Relaxed surfaces of MnIr2 (I4/mmm)

Miller indices refer to the conventional cell with roughly a = 2.7 Å, c = 11.2 Å. A slab's termination, or an adsorbate's site, needn't be the most stable one. Unless it was free, the lattice is the bulk crystal's, which may come from another functional.

A (103) slab (20 Ir and 10 Mn atoms), relaxed in r2SCAN+rVV10:
30
Lattice="5.414 0 0 1.3642 6.9074 0 0 0 23.1179" pbc="T T F"
Mn 1.357 3.695 7.081
Mn 4.064 3.695 7.081
Ir 2.702 1.394 7.229
Ir 5.409 1.394 7.229
Ir 2.715 6.022 7.236
Ir 5.422 6.022 7.236
Mn 1.346 2.14 9.347
Mn 4.053 2.14 9.347
Ir 2.701 4.4 9.357
Ir 5.408 4.4 9.357
Ir 1.355 6.751 9.396
Ir 4.062 6.751 9.396
Mn 1.336 0.542 11.559
Mn 4.043 0.542 11.559
Ir 2.694 2.825 11.55
Ir 5.401 2.825 11.55
Ir 1.342 5.167 11.567
Ir 4.049 5.167 11.567
Ir 2.681 1.241 13.722
Ir 5.388 1.241 13.722
Ir 1.335 3.592 13.761
Ir 4.042 3.592 13.761
Mn 2.69 5.852 13.771
Mn 5.397 5.852 13.771
Ir 1.32 1.97 15.882
Ir 4.027 1.97 15.882
Ir 1.333 6.597 15.889
Ir 4.04 6.597 15.889
Mn 2.679 4.297 16.037
Mn 5.386 4.297 16.037

A (001) slab (8 Ir and 4 Mn atoms), relaxed in r2SCAN+rVV10:
12
Lattice="3.8232 0 0 0 3.8333 0 0 0 23.5678" pbc="T T F"
Ir 0 0 7.246
Ir 1.912 1.917 7.246
Mn 1.912 0 8.958
Mn 0 1.917 8.958
Ir 0 0 10.834
Ir 1.912 1.917 10.834
Ir 1.912 0 12.734
Ir 0 1.917 12.734
Mn 0 0 14.61
Mn 1.912 1.917 14.61
Ir 1.912 0 16.322
Ir 0 1.917 16.322

A (102) slab (36 Ir and 18 Mn atoms), relaxed in r2SCAN+rVV10 with the first 18 atoms held:
54
Lattice="5.414 0 0 0.0143 12.4181 0 0 0 24.8625" pbc="T T F"
Ir 1.343 6.641 10.814
Ir 4.05 6.641 10.814
Ir 2.693 4.315 11.192
Ir 5.4 4.315 11.192
Mn 1.336 2.078 11.612
Mn 4.043 2.078 11.612
Ir 2.7 12.26 12.032
Ir 5.407 12.26 12.032
Ir 1.343 9.934 12.41
Ir 4.05 9.934 12.41
Mn 2.693 7.697 12.83
Mn 5.4 7.697 12.83
Ir 1.336 5.46 13.25
Ir 4.043 5.46 13.25
Ir 2.686 3.135 13.628
Ir 5.393 3.135 13.628
Mn 1.329 0.898 14.048
Mn 4.036 0.898 14.048
Ir 2.693 2.137 7.266
Ir 5.4 2.137 7.266
Ir 1.359 12.345 7.622
Ir 4.066 12.345 7.622
Mn 0.015 10.033 7.878
Mn 2.722 10.033 7.878
Ir 1.345 7.795 8.418
Ir 4.052 7.795 8.418
Ir 2.703 5.546 8.8
Ir 5.41 5.546 8.8
Mn 1.338 3.296 9.133
Mn 4.045 3.296 9.133
Ir 2.69 1.019 9.624
Ir 5.397 1.019 9.624
Ir 1.349 11.104 9.991
Ir 4.056 11.104 9.991
Mn 2.705 8.889 10.37
Mn 5.412 8.889 10.37
Ir 2.697 11.088 14.458
Ir 5.404 11.088 14.458
Ir 1.337 8.775 14.829
Ir 4.044 8.775 14.829
Mn 2.686 6.531 15.26
Mn 5.393 6.531 15.26
Ir 1.33 4.213 15.714
Ir 4.037 4.213 15.714
Ir 2.685 1.95 16.026
Ir 5.392 1.95 16.026
Mn 1.331 12.158 16.564
Mn 4.038 12.158 16.564
Ir 2.681 9.864 16.83
Ir 5.388 9.864 16.83
Ir 1.33 7.627 17.245
Ir 4.037 7.627 17.245
Mn 2.637 5.407 17.604
Mn 5.344 5.407 17.604

A (101) slab (32 Ir and 16 Mn atoms), relaxed in r2SCAN+rVV10:
48
Lattice="5.414 0 0 -2.6999 11.4989 0 0 0 24.8437" pbc="T T F"
Mn -2.653 11.455 7.287
Mn 0.054 11.455 7.287
Ir -1.353 9.344 8.087
Ir 1.354 9.344 8.087
Ir -0.005 3.712 8.178
Ir 2.702 3.712 8.178
Ir 1.345 1.564 8.844
Ir 4.052 1.564 8.844
Ir 0.001 7.218 8.943
Ir 2.708 7.218 8.943
Mn 1.35 5.123 9.802
Mn 4.057 5.123 9.802
Mn 0.01 10.854 9.788
Mn 2.717 10.854 9.788
Ir -0.007 3.016 10.722
Ir 2.7 3.016 10.722
Ir -1.361 8.727 10.673
Ir 1.346 8.727 10.673
Ir 1.347 0.813 11.538
Ir 4.054 0.813 11.538
Ir -0.007 6.54 11.562
Ir 2.7 6.54 11.562
Mn 1.342 4.479 12.443
Mn 4.049 4.479 12.443
Mn -0.006 10.22 12.401
Mn 2.701 10.22 12.401
Ir -0.019 2.388 13.306
Ir 2.688 2.388 13.306
Ir -1.365 8.159 13.281
Ir 1.342 8.159 13.281
Ir 1.336 0.184 14.122
Ir 4.043 0.184 14.122
Ir -0.01 5.973 14.171
Ir 2.697 5.973 14.171
Mn -0.015 9.576 15.042
Mn 2.692 9.576 15.042
Mn 1.326 3.846 15.056
Mn 4.033 3.846 15.056
Ir -1.373 7.482 15.9
Ir 1.334 7.482 15.9
Ir -0.016 1.637 16
Ir 2.691 1.637 16
Ir -1.366 10.988 16.666
Ir 1.341 10.988 16.666
Ir -0.018 5.355 16.757
Ir 2.689 5.355 16.757
Mn 1.282 3.244 17.557
Mn 3.989 3.244 17.557
